Relaxed point defects in AlSiNC (Pmc21)

Each is one defect in a periodic cell, named by the atoms that it adds and removes. Nearby atoms may have rearranged, and its site needn't be the most stable one. Unless it was free, the lattice is the bulk crystal's, which may come from another functional.

N in place of one Al atom (Al23C24N25Si24, charge +2), loosely relaxed in r2SCAN:
96
Lattice="0 0 -10.0605 9.26 0 -5.0302 0 -10.7009 0" pbc="T T T"
C 7.731 -6.305 -13.24
C 6.183 -3.633 -13.243
N 6.178 -8.861 -13.126
N 7.722 -0.832 -13.15
Si 6.176 -7.129 -12.585
Si 7.721 -4.483 -12.625
Al 6.179 -1.787 -12.554
Al 4.622 -9.793 -12.516
Al 7.724 -9.777 -12.491
N 1.223 -9.633 -10.653
C 3.111 -7.068 -10.739
C 6.172 -7.066 -10.722
C 1.512 -4.49 -10.721
C 4.619 -4.405 -10.72
C 7.71 -4.417 -10.718
N 7.664 -9.866 -10.591
N 4.534 -9.849 -10.612
N 3.029 -1.821 -10.612
N 6.159 -1.84 -10.615
Si 1.584 -6.294 -10.089
Si 4.635 -6.203 -10.103
Si 7.714 -6.212 -10.114
Si 3.063 -3.587 -10.068
Si 6.166 -3.567 -10.072
Al 3.038 -8.851 -10.005
Al 6.128 -8.913 -10.042
Al 1.47 -0.902 -9.988
Al 4.604 -0.926 -9.994
Al 7.704 -0.928 -9.994
C 1.531 -6.304 -8.208
C 4.621 -6.277 -8.207
C 7.71 -6.284 -8.188
C 0.002 -3.63 -8.206
C 3.079 -3.634 -8.212
C 6.18 -3.632 -8.208
N 3.085 -8.861 -8.094
N 6.169 -8.849 -8.101
N 4.633 -0.857 -8.099
N 1.542 -0.834 -8.117
N 7.721 -0.846 -8.081
N 0.002 -8.857 -7.841
Si 9.258 -7.163 -7.725
Al 7.747 -9.753 -7.628
Si 3.083 -7.128 -7.555
Si 6.152 -7.122 -7.566
Si 1.541 -4.484 -7.594
Si 4.63 -4.472 -7.59
Si 7.721 -4.481 -7.594
Al 1.54 -9.778 -7.461
Al 4.641 -9.793 -7.486
Si 0.002 -7.153 -7.525
Al 0.002 -1.78 -7.515
Al 3.086 -1.788 -7.523
Al 6.176 -1.791 -7.516
C 3.092 -7.066 -5.691
C 6.153 -7.066 -5.711
C 0.001 -7.019 -5.676
C 7.75 -4.488 -5.691
C 1.554 -4.416 -5.686
C 4.644 -4.404 -5.691
N 1.6 -9.865 -5.56
N 4.732 -9.848 -5.583
N 8.046 -9.631 -5.632
N 0.002 -1.84 -5.58
N 3.106 -1.84 -5.584
N 6.235 -1.819 -5.582
Al 0.002 -8.913 -5.155
Si 7.676 -6.289 -5.061
Si 1.546 -6.211 -5.084
Si 4.626 -6.202 -5.072
Al 3.136 -8.914 -5.011
Al 6.229 -8.85 -4.979
Si 0.001 -3.576 -5.049
Si 3.098 -3.567 -5.04
Si 6.198 -3.584 -5.038
Al 1.56 -0.928 -4.963
Al 4.661 -0.925 -4.964
Al 7.794 -0.899 -4.96
N 0.001 -8.843 -3.2
C 1.555 -6.287 -3.155
C 4.64 -6.277 -3.177
C 0.002 -3.639 -3.186
C 3.084 -3.633 -3.177
N 3.093 -8.85 -3.07
N 4.63 -0.857 -3.068
N 1.541 -0.846 -3.049
Al 1.515 -9.752 -2.595
Si 1.541 -4.481 -2.562
Si 4.633 -4.473 -2.559
Si 3.109 -7.123 -2.533
Al 0.002 -1.802 -2.494
Al 3.087 -1.792 -2.485
C 0.005 -7.433 -0.629
N 0.002 -1.871 -0.565
N 0.004 -8.858 -0.412
Si 0.001 -3.607 -0.004

N in place of one Al atom (Al23C24N25Si24, charge -2, atomic moments summing to 1.3 μB), loosely relaxed in r2SCAN:
96
Lattice="0 0 -10.0605 9.26 0 -5.0302 0 -10.7009 0" pbc="T T T"
C 7.724 -6.289 -13.258
C 6.174 -3.64 -13.254
N 6.173 -8.858 -13.144
N 7.711 -0.869 -13.142
Si 6.182 -7.138 -12.607
Si 7.72 -4.487 -12.632
Al 6.171 -1.792 -12.564
Al 4.62 -9.772 -12.51
Al 7.708 -9.8 -12.509
N 1.765 -9.984 -10.748
C 3.094 -7.073 -10.741
C 6.188 -7.066 -10.746
C 1.549 -4.405 -10.738
C 4.635 -4.436 -10.735
C 7.709 -4.401 -10.736
N 7.654 -9.896 -10.592
N 4.665 -9.834 -10.62
N 3.107 -1.882 -10.614
N 6.161 -1.855 -10.63
Al 3.055 -8.94 -10.062
Si 1.589 -6.188 -10.114
Si 4.64 -6.235 -10.119
Si 7.714 -6.194 -10.108
Si 3.101 -3.581 -10.084
Si 6.166 -3.572 -10.085
Al 6.18 -8.911 -10.033
N 0.019 -8.154 -10.027
Al 1.548 -0.893 -10.027
Al 4.625 -0.898 -10.013
Al 7.71 -0.933 -10.003
C 1.538 -6.287 -8.227
C 4.63 -6.285 -8.22
C 7.706 -6.269 -8.216
C 0.002 -3.636 -8.225
C 3.089 -3.64 -8.224
C 6.168 -3.626 -8.223
N 3.088 -8.857 -8.114
N 6.167 -8.837 -8.123
N 1.551 -0.869 -8.113
N 7.726 -0.886 -8.132
N 4.636 -0.847 -8.106
Si 3.081 -7.137 -7.577
Si 6.173 -7.133 -7.571
Si 1.543 -4.486 -7.6
Si 4.63 -4.487 -7.602
Si 7.715 -4.476 -7.606
Al 1.554 -9.799 -7.479
Al 4.642 -9.771 -7.481
Al 7.731 -9.791 -7.49
N 0.001 -8.877 -7.52
Si 0.002 -7.154 -7.531
Al 0.001 -1.786 -7.541
Al 3.092 -1.792 -7.535
Al 6.185 -1.777 -7.511
N 7.506 -9.978 -5.712
C 3.075 -7.065 -5.715
C 6.168 -7.073 -5.712
C 0.001 -6.965 -5.66
C 1.554 -4.4 -5.704
C 4.629 -4.435 -5.704
C 7.714 -4.407 -5.708
N 1.61 -9.896 -5.562
N 4.598 -9.834 -5.591
N 0.001 -1.852 -5.609
N 3.104 -1.855 -5.601
N 6.158 -1.88 -5.583
Al 0.002 -8.915 -5.261
Si 1.548 -6.194 -5.077
Si 4.624 -6.234 -5.089
Si 7.674 -6.189 -5.085
Si 0.001 -3.572 -5.058
Si 3.099 -3.571 -5.056
Si 6.164 -3.581 -5.053
Al 3.083 -8.91 -5.002
Al 6.207 -8.94 -5.032
Al 1.554 -0.934 -4.975
Al 4.639 -0.898 -4.983
Al 7.717 -0.891 -4.995
C 1.557 -6.268 -3.185
C 4.633 -6.284 -3.19
C 0.001 -3.635 -3.196
C 3.095 -3.627 -3.194
N 0.002 -8.862 -3.147
N 3.096 -8.836 -3.094
N 1.536 -0.887 -3.104
N 4.626 -0.847 -3.076
Si 0.002 -7.163 -2.638
Si 1.549 -4.475 -2.574
Si 4.633 -4.487 -2.572
Al 1.533 -9.792 -2.464
Si 3.09 -7.132 -2.54
Al 0.002 -1.788 -2.496
Al 3.078 -1.777 -2.482
C 0.001 -7.015 -0.729
N 0.002 -1.859 -0.562
Si 0.002 -3.568 -0.023

N in place of one Al atom (Al23C24N25Si24, charge -4), loosely relaxed in r2SCAN:
96
Lattice="0 0 -10.0605 9.26 0 -5.0302 0 -10.7009 0" pbc="T T T"
N 9.117 -8.735 -13.242
C 7.701 -6.233 -13.226
C 6.168 -3.6 -13.231
C 9.247 -3.601 -13.222
N 6.179 -8.855 -13.119
N 7.73 -0.843 -13.13
Si 9.258 -7.15 -12.628
Si 6.183 -7.127 -12.591
Si 7.717 -4.457 -12.613
Al 4.648 -9.772 -12.495
Al 7.808 -9.759 -12.532
Al 6.193 -1.76 -12.54
N 1.543 -9.782 -10.812
C 6.167 -7.077 -10.724
C 9.252 -7.06 -10.744
C 3.087 -7.031 -10.727
C 1.544 -4.398 -10.711
C 4.636 -4.413 -10.709
C 7.702 -4.428 -10.714
N 3.134 -1.866 -10.698
N 4.635 -9.858 -10.618
N 7.714 -9.843 -10.62
N 6.162 -1.836 -10.606
N 9.173 -1.906 -10.544
Al 1.543 -0.855 -10.279
Si 1.543 -6.202 -10.094
Si 4.628 -6.214 -10.088
Si 7.713 -6.226 -10.108
Si 6.174 -3.564 -10.063
Si 9.245 -3.589 -10.055
Si 3.087 -3.542 -10.061
Al 0.045 -8.909 -10.039
Al 3.043 -8.911 -10.037
Al 6.16 -8.92 -10.02
Al 9.252 -8.892 -10.015
Al 4.597 -0.914 -9.99
Al 7.709 -0.907 -9.99
N 1.556 -1.13 -8.524
N 3.228 -8.739 -8.209
C 7.7 -6.264 -8.204
C 1.544 -6.249 -8.205
C 4.645 -6.234 -8.197
C 9.252 -3.676 -8.206
C 3.102 -3.604 -8.193
C 6.18 -3.6 -8.201
N 6.168 -8.854 -8.089
N 9.15 -8.788 -8.07
N 4.618 -0.841 -8.098
N 7.695 -0.838 -8.102
Si 3.089 -7.152 -7.597
Si 6.163 -7.127 -7.561
Si 1.544 -4.456 -7.591
Si 4.631 -4.458 -7.583
Si 7.708 -4.478 -7.578
Al 9.253 -1.814 -7.578
Al 4.543 -9.757 -7.503
Al 7.699 -9.771 -7.464
Si 9.242 -7.113 -7.542
Al 6.154 -1.761 -7.509
Al 0.081 -1.695 -7.497
Al 3.008 -1.697 -7.496
N 1.529 -0.476 -7.143
C 3.094 -7.061 -5.714
C 6.18 -7.076 -5.694
C 9.259 -7.03 -5.697
C 1.543 -4.417 -5.687
C 4.646 -4.429 -5.684
C 7.711 -4.411 -5.678
N 9.213 -1.865 -5.667
N 7.713 -9.857 -5.587
N 4.633 -9.842 -5.591
N 6.184 -1.836 -5.576
N 3.172 -1.906 -5.522
Al 1.543 -0.879 -5.275
Si 1.543 -6.229 -5.089
Si 4.633 -6.226 -5.078
Si 7.718 -6.212 -5.058
Al 3.096 -8.893 -4.984
Al 6.188 -8.919 -4.989
Si 3.102 -3.59 -5.027
Si 6.173 -3.563 -5.033
Al 4.636 -0.906 -4.963
Al 7.747 -0.913 -4.962
N 1.544 -9.799 -4.868
C 1.544 -6.291 -3.18
C 4.646 -6.264 -3.175
C 3.096 -3.675 -3.178
N 4.65 -0.838 -3.074
N 3.196 -8.788 -3.039
N 1.543 -0.965 -3.014
Al 1.543 -9.791 -2.815
Si 1.544 -4.491 -2.55
Si 3.105 -7.113 -2.51
Si 4.64 -4.478 -2.548
Al 3.093 -1.814 -2.547
Si 0.001 -3.541 -0.001

N in place of one Al atom (Al23C24N25Si24, charge -6), loosely relaxed in r2SCAN:
96
Lattice="0 0 -10.0605 9.26 0 -5.0302 0 -10.7009 0" pbc="T T T"
Si 9.245 -3.577 -15.08
N 8.921 -8.785 -13.344
C 7.58 -6.199 -13.267
N 6.098 -8.861 -13.173
C 9.232 -3.654 -13.233
C 6.148 -3.58 -13.239
N 7.678 -0.863 -13.118
Si 6.183 -7.113 -12.617
Si 7.69 -4.525 -12.645
Al 6.145 -1.77 -12.555
Al 7.678 -9.753 -12.542
C 3.07 -7.006 -10.793
N 1.522 -9.861 -10.746
N 4.666 -9.943 -10.749
C 6.158 -7.092 -10.739
C 1.533 -4.397 -10.723
C 4.63 -4.419 -10.72
C 7.698 -4.437 -10.734
N 7.68 -9.845 -10.621
N 3.112 -1.87 -10.609
N 6.177 -1.856 -10.62
N 9.238 -1.879 -10.615
Al 3.099 -8.915 -10.217
Si 4.614 -6.256 -10.071
Si 7.726 -6.259 -10.148
Si 1.539 -6.236 -10.098
Si 3.086 -3.586 -10.051
Si 6.173 -3.591 -10.076
Si 9.24 -3.608 -10.09
Al 6.07 -8.912 -9.999
Al 9.245 -8.937 -9.976
Al 1.536 -0.871 -9.987
Al 4.625 -0.925 -10.014
Al 7.725 -0.904 -10.017
N 3.734 -8.629 -8.587
C 1.582 -6.297 -8.243
C 7.712 -6.269 -8.227
C 4.667 -6.239 -8.193
C 3.093 -3.659 -8.2
C 9.243 -3.659 -8.225
C 6.181 -3.607 -8.217
N 1.532 -1.032 -8.182
N 6.276 -8.873 -8.081
N 4.644 -0.884 -8.122
N 7.734 -0.866 -8.112
N 9.181 -8.803 -8.024
Al 4.637 -9.774 -7.576
Si 3.051 -7.346 -7.571
Si 6.173 -7.126 -7.575
Si 1.527 -4.549 -7.609
Si 4.639 -4.499 -7.593
Si 7.704 -4.496 -7.597
Al 3.032 -1.783 -7.553
Al 7.736 -9.791 -7.463
Si 9.243 -7.107 -7.546
Al 0.025 -1.777 -7.545
Al 6.177 -1.784 -7.525
Al 9.237 -1.85 -7.471
Si 0.57 -7.682 -7.395
N 1.908 -8.624 -6.955
N 4.561 -9.842 -5.674
C 0.017 -7.109 -5.665
C 6.185 -7.064 -5.715
C 9.254 -7.033 -5.713
C 3.176 -6.948 -5.653
C 1.53 -4.427 -5.701
C 4.658 -4.382 -5.694
C 7.707 -4.406 -5.701
N 7.661 -9.88 -5.61
N 3.064 -1.87 -5.594
N 9.212 -1.852 -5.566
N 6.158 -1.818 -5.594
Al 2.831 -8.902 -5.383
Si 1.576 -6.243 -5.075
Si 3.087 -3.601 -5.057
Al 6.119 -8.903 -5.033
Al 9.253 -8.915 -5.043
Si 4.672 -6.188 -5.049
Si 7.713 -6.233 -5.01
Si 6.172 -3.553 -5.035
Al 4.577 -0.888 -5.018
Al 1.518 -1.021 -4.865
Al 7.7 -0.901 -4.945
N 1.461 -9.966 -4.755
C 1.526 -6.27 -3.181
C 4.628 -6.26 -3.166
C 3.088 -3.664 -3.193
N 4.592 -0.868 -3.126
N 3.115 -8.805 -3.011
N 1.537 -1.059 -2.947
Al 1.544 -9.827 -2.769
Si 3.083 -7.119 -2.562
Si 1.536 -4.496 -2.56
Si 4.637 -4.493 -2.559
Al 4.59 -9.776 -2.534
Al 3.1 -1.848 -2.457

N in place of one Al atom (Al23C24N25Si24, charge +1, atomic moments summing to 0.7 μB), loosely relaxed in r2SCAN:
96
Lattice="0 0 -10.0605 9.26 0 -5.0302 0 -10.7009 0" pbc="T T T"
C 7.729 -6.299 -13.236
C 6.183 -3.629 -13.245
N 6.177 -8.859 -13.126
N 7.721 -0.831 -13.145
Si 6.179 -7.123 -12.584
Si 7.722 -4.484 -12.623
Al 6.179 -1.787 -12.554
Al 4.622 -9.788 -12.516
Al 7.725 -9.772 -12.489
N 1.245 -9.656 -10.673
C 3.103 -7.068 -10.738
C 6.17 -7.066 -10.725
C 1.512 -4.488 -10.725
C 4.619 -4.406 -10.725
C 7.708 -4.413 -10.724
N 7.659 -9.866 -10.591
N 4.532 -9.85 -10.612
N 3.029 -1.82 -10.611
N 6.157 -1.841 -10.614
Si 1.563 -6.302 -10.083
Si 4.633 -6.208 -10.102
Si 7.716 -6.21 -10.103
Si 3.062 -3.591 -10.069
Si 6.167 -3.572 -10.072
Al 3.023 -8.856 -10.01
Al 6.128 -8.91 -10.04
Al 1.47 -0.886 -9.993
Al 4.603 -0.925 -9.995
Al 7.703 -0.925 -9.992
C 1.534 -6.299 -8.205
C 4.626 -6.277 -8.206
C 7.714 -6.285 -8.198
C 0.002 -3.626 -8.211
C 3.079 -3.63 -8.215
C 6.181 -3.631 -8.208
N 3.085 -8.86 -8.095
N 6.169 -8.851 -8.104
N 4.633 -0.856 -8.098
N 1.542 -0.831 -8.116
N 7.72 -0.849 -8.083
N 0.002 -8.854 -7.82
Al 7.753 -9.751 -7.615
Si 3.085 -7.123 -7.553
Si 6.165 -7.12 -7.564
Si 1.541 -4.484 -7.592
Si 4.63 -4.473 -7.594
Si 7.725 -4.488 -7.595
Al 1.538 -9.773 -7.459
Al 4.641 -9.788 -7.486
Si 0.002 -7.148 -7.52
Al 0.002 -1.781 -7.517
Al 3.083 -1.788 -7.525
Al 6.178 -1.792 -7.515
C 3.093 -7.066 -5.694
C 6.16 -7.068 -5.708
C 0.001 -7.014 -5.673
C 7.751 -4.488 -5.695
C 1.555 -4.414 -5.692
C 4.645 -4.406 -5.695
N 1.604 -9.866 -5.56
N 4.732 -9.849 -5.583
N 8.019 -9.656 -5.643
N 0.002 -1.837 -5.581
N 3.107 -1.841 -5.585
N 6.235 -1.82 -5.58
Al 0.002 -8.905 -5.152
Si 7.7 -6.302 -5.054
Si 1.546 -6.21 -5.072
Si 4.63 -6.208 -5.071
Si 0.001 -3.578 -5.052
Al 3.135 -8.91 -5.009
Al 6.24 -8.856 -4.981
Si 3.097 -3.572 -5.042
Si 6.202 -3.591 -5.039
Al 1.56 -0.925 -4.962
Al 4.661 -0.925 -4.965
Al 7.794 -0.885 -4.962
N 0.001 -8.85 -3.205
C 1.549 -6.285 -3.167
C 4.636 -6.277 -3.176
C 0.002 -3.637 -3.19
C 3.082 -3.632 -3.178
N 3.094 -8.851 -3.073
N 4.629 -0.856 -3.068
N 1.542 -0.849 -3.053
Al 1.51 -9.75 -2.585
Si 0.001 -7.171 -2.639
Si 1.539 -4.488 -2.564
Si 4.633 -4.473 -2.563
Si 3.099 -7.12 -2.533
Al 0.002 -1.804 -2.493
Al 3.085 -1.793 -2.486
C 0.002 -7.4 -0.683
N 0.001 -1.867 -0.563
N 0.002 -8.879 -0.385
Si 0.002 -3.607 -0.006

N in place of one Al atom (Al23C24N25Si24, charge -1, atomic moments summing to 0.7 μB), loosely relaxed in r2SCAN:
96
Lattice="0 0 -10.0605 9.26 0 -5.0302 0 -10.7009 0" pbc="T T T"
C 6.174 -3.635 -13.25
C 7.728 -6.287 -13.239
N 6.167 -8.854 -13.139
N 7.714 -0.859 -13.137
Si 6.176 -7.138 -12.599
Si 7.719 -4.477 -12.625
Al 6.174 -1.786 -12.56
Al 4.624 -9.776 -12.512
Al 7.726 -9.78 -12.525
N 1.75 -9.941 -10.725
C 3.091 -7.072 -10.737
C 6.181 -7.064 -10.741
C 1.533 -4.433 -10.732
C 4.633 -4.427 -10.727
C 7.713 -4.404 -10.73
N 7.683 -9.874 -10.607
N 4.667 -9.84 -10.62
N 3.092 -1.874 -10.614
N 6.165 -1.851 -10.625
Si 1.604 -6.199 -10.074
Si 4.639 -6.224 -10.111
Si 7.712 -6.198 -10.113
Si 3.094 -3.581 -10.078
Si 6.17 -3.569 -10.08
Al 3.088 -8.931 -10.047
Al 6.186 -8.91 -10.038
Al 1.541 -0.884 -10.014
Al 4.625 -0.906 -10.009
Al 7.713 -0.923 -10.007
C 1.535 -6.286 -8.208
C 4.628 -6.279 -8.214
C 7.703 -6.268 -8.218
C 0.002 -3.632 -8.219
C 3.089 -3.635 -8.22
C 6.172 -3.626 -8.217
N 3.095 -8.853 -8.108
N 6.168 -8.837 -8.122
N 1.548 -0.859 -8.108
N 7.723 -0.87 -8.125
N 4.635 -0.849 -8.105
N 0.001 -8.853 -7.735
Si 3.087 -7.137 -7.568
Si 6.17 -7.13 -7.571
Si 1.545 -4.477 -7.594
Si 4.631 -4.48 -7.595
Si 7.716 -4.476 -7.604
Al 1.536 -9.78 -7.496
Al 4.639 -9.775 -7.482
Al 7.722 -9.785 -7.493
Si 0.002 -7.158 -7.517
Al 0.002 -1.78 -7.532
Al 3.089 -1.786 -7.53
Al 6.184 -1.778 -7.514
N 7.518 -9.939 -5.693
C 3.082 -7.064 -5.709
C 6.172 -7.072 -5.707
C 0.001 -7 -5.659
C 1.55 -4.404 -5.7
C 4.631 -4.427 -5.696
C 7.731 -4.435 -5.702
N 1.581 -9.874 -5.576
N 4.598 -9.839 -5.59
N 0.002 -1.85 -5.6
N 3.099 -1.851 -5.595
N 6.173 -1.874 -5.583
Al 0.002 -8.92 -5.144
Si 1.551 -6.197 -5.082
Si 4.624 -6.224 -5.081
Si 0.002 -3.57 -5.051
Al 3.078 -8.91 -5.008
Al 6.177 -8.931 -5.017
Si 7.66 -6.2 -5.045
Si 3.093 -3.569 -5.05
Si 6.17 -3.582 -5.048
Al 1.551 -0.923 -4.977
Al 4.639 -0.906 -4.979
Al 7.724 -0.884 -4.982
C 1.559 -6.27 -3.186
C 4.634 -6.279 -3.184
C 0.002 -3.632 -3.187
C 3.091 -3.627 -3.187
N 0.001 -8.862 -3.145
N 3.095 -8.837 -3.092
N 1.539 -0.87 -3.096
N 4.627 -0.849 -3.075
Si 0 -7.151 -2.68
Si 1.547 -4.477 -2.572
Si 4.633 -4.481 -2.565
Al 1.541 -9.784 -2.464
Si 3.093 -7.13 -2.54
Al 0.002 -1.782 -2.497
Al 3.079 -1.779 -2.485
C 0.002 -7.129 -0.745
N 0.002 -1.852 -0.561
N 0.008 -8.36 -0.245
Si 0.002 -3.565 -0.015

N in place of one Al atom (Al23C24N25Si24, charge -3, atomic moments summing to 0.6 μB), loosely relaxed in r2SCAN:
96
Lattice="0 0 -10.0605 9.26 0 -5.0302 0 -10.7009 0" pbc="T T T"
C 7.695 -6.281 -13.299
C 6.168 -3.638 -13.252
N 6.158 -8.864 -13.144
N 7.698 -0.885 -13.142
N 9.252 -8.939 -12.587
Si 6.186 -7.138 -12.613
Si 7.721 -4.504 -12.638
Al 6.161 -1.799 -12.558
Al 9.252 -1.793 -12.571
Al 4.605 -9.77 -12.497
Al 7.691 -9.815 -12.515
N 1.753 -10.016 -10.765
C 3.127 -7.072 -10.766
C 6.195 -7.074 -10.751
C 1.539 -4.46 -10.723
C 4.635 -4.439 -10.731
C 7.708 -4.409 -10.737
N 7.638 -9.902 -10.6
N 4.642 -9.834 -10.61
N 3.099 -1.9 -10.615
N 6.154 -1.856 -10.623
N 9.249 -1.85 -10.635
Al 9.255 -8.903 -10.347
Al 2.99 -8.919 -10.064
Si 4.653 -6.24 -10.129
Si 7.747 -6.225 -10.138
Si 3.089 -3.603 -10.078
Si 6.165 -3.58 -10.086
Si 9.256 -3.576 -10.082
Al 6.169 -8.915 -10.033
Si 1.621 -6.291 -10.036
Al 1.543 -0.912 -10.029
Al 4.61 -0.9 -10.013
Al 7.701 -0.928 -9.993
N 0.488 -7.665 -9.714
C 4.646 -6.282 -8.229
C 7.719 -6.281 -8.22
C 1.64 -6.195 -8.153
C 0.003 -3.641 -8.219
C 3.104 -3.619 -8.219
C 6.171 -3.626 -8.225
C 9.258 -3.642 -8.22
N 3.082 -8.845 -8.113
N 6.171 -8.843 -8.119
N 1.552 -0.885 -8.114
N 7.722 -0.88 -8.115
N 4.634 -0.842 -8.106
Si 0.051 -7.215 -7.833
Si 3.102 -7.118 -7.555
Si 6.176 -7.132 -7.579
Si 1.563 -4.457 -7.571
Si 4.632 -4.485 -7.602
Si 7.714 -4.487 -7.607
Al 1.557 -9.815 -7.487
Al 4.636 -9.764 -7.49
Al 7.746 -9.777 -7.466
Al 3.098 -1.789 -7.53
Al 6.18 -1.778 -7.512
Al 9.258 -1.799 -7.521
C 0.002 -6.982 -5.762
C 9.113 -7.017 -5.763
N 7.548 -9.942 -5.672
C 3.069 -7.072 -5.702
C 6.103 -7.076 -5.727
C 1.548 -4.387 -5.685
C 4.617 -4.428 -5.701
C 7.686 -4.398 -5.714
N 1.611 -9.902 -5.574
N 4.599 -9.839 -5.598
N 3.099 -1.854 -5.594
N 6.148 -1.864 -5.583
N 9.256 -1.878 -5.59
Si 1.515 -6.217 -5.108
Si 4.596 -6.231 -5.085
Si 7.596 -6.189 -5.117
Si 6.154 -3.57 -5.052
Al 3.079 -8.913 -5.005
Al 6.2 -8.935 -5.035
Si 3.088 -3.573 -5.041
Si 9.256 -3.6 -5.05
Al 1.545 -0.935 -4.978
Al 4.629 -0.895 -4.976
Al 7.718 -0.883 -4.994
N 0.006 -8.876 -3.164
C 1.552 -6.287 -3.203
C 4.63 -6.284 -3.194
C 3.088 -3.636 -3.181
N 3.091 -8.843 -3.099
N 1.53 -0.9 -3.111
N 4.616 -0.849 -3.069
Si 0.008 -7.185 -2.593
Si 3.088 -7.131 -2.553
Si 1.541 -4.507 -2.562
Si 4.63 -4.492 -2.568
Al 1.525 -9.802 -2.473
Al 3.067 -1.786 -2.478

N in place of one Al atom (Al23C24N25Si24, charge -5, atomic moments summing to 0.7 μB), loosely relaxed in r2SCAN:
96
Lattice="0 0 -10.0605 9.26 0 -5.0302 0 -10.7009 0" pbc="T T T"
Si 9.255 -3.58 -15.082
N 8.961 -8.778 -13.382
N 6.123 -8.872 -13.161
C 7.726 -6.283 -13.22
C 9.244 -3.651 -13.232
C 6.17 -3.624 -13.245
N 7.693 -0.879 -13.147
Al 4.605 -9.777 -12.555
Al 7.721 -9.78 -12.593
Si 6.2 -7.136 -12.607
Si 7.718 -4.52 -12.629
Al 6.169 -1.79 -12.561
N 1.543 -9.869 -10.765
C 3.08 -7.039 -10.768
N 4.677 -9.888 -10.683
N 7.761 -9.845 -10.685
C 6.164 -7.08 -10.736
C 9.218 -6.986 -10.685
C 1.545 -4.396 -10.73
C 4.635 -4.424 -10.719
C 7.692 -4.414 -10.727
N 3.128 -1.865 -10.603
N 9.256 -1.881 -10.621
N 6.187 -1.839 -10.625
Al 3.077 -8.927 -10.124
Al 6.198 -8.922 -10.061
Si 4.612 -6.253 -10.07
Si 1.544 -6.225 -10.114
Si 7.688 -6.211 -10.096
Si 3.095 -3.58 -10.052
Si 6.173 -3.573 -10.075
Si 9.245 -3.601 -10.087
Al 1.544 -0.876 -9.994
Al 4.64 -0.912 -10.006
Al 7.756 -0.896 -10.033
N 3.394 -8.776 -8.359
C 1.544 -6.256 -8.255
C 4.623 -6.281 -8.192
C 7.691 -6.271 -8.206
C 3.106 -3.651 -8.203
C 9.241 -3.669 -8.224
C 6.179 -3.622 -8.214
N 1.543 -1.017 -8.179
N 6.224 -8.872 -8.13
N 9.201 -8.804 -8.091
N 4.654 -0.88 -8.119
N 7.734 -0.87 -8.131
Al 4.627 -9.78 -7.567
Si 6.148 -7.135 -7.577
Si 9.247 -7.13 -7.58
Si 1.545 -4.512 -7.611
Si 4.633 -4.52 -7.599
Si 7.704 -4.503 -7.588
Al 0.039 -1.775 -7.551
Al 3.047 -1.776 -7.553
Al 7.742 -9.776 -7.524
Si 0.177 -7.339 -7.513
Si 2.908 -7.343 -7.515
Al 9.237 -1.853 -7.475
Al 6.179 -1.789 -7.531
N 1.552 -8.47 -6.731
N 7.671 -9.886 -5.651
N 4.584 -9.847 -5.659
C 6.183 -7.08 -5.707
C 3.128 -6.984 -5.655
C 1.543 -4.41 -5.701
C 4.656 -4.414 -5.697
C 7.714 -4.423 -5.688
N 3.091 -1.882 -5.592
N 9.221 -1.865 -5.572
N 6.163 -1.839 -5.594
Al 0.165 -8.913 -5.207
Al 2.914 -8.916 -5.231
Si 1.544 -6.21 -5.066
Si 4.658 -6.212 -5.067
Si 3.103 -3.602 -5.058
Al 6.146 -8.921 -5.032
Si 7.735 -6.252 -5.041
Si 6.175 -3.572 -5.044
Al 4.591 -0.897 -5.003
Al 7.709 -0.911 -4.974
Al 1.544 -1.061 -4.85
N 1.544 -10.016 -4.741
C 1.544 -6.269 -3.176
C 4.657 -6.272 -3.176
C 3.106 -3.67 -3.194
N 3.144 -8.806 -3.053
N 4.613 -0.871 -3.102
N 1.544 -1.085 -2.935
Al 1.545 -9.841 -2.786
Si 1.544 -4.491 -2.563
Si 4.644 -4.503 -2.558
Si 3.101 -7.132 -2.549
Al 3.112 -1.855 -2.446
C 0.007 -7.041 -0.706
Al 0.011 -8.928 -0.058
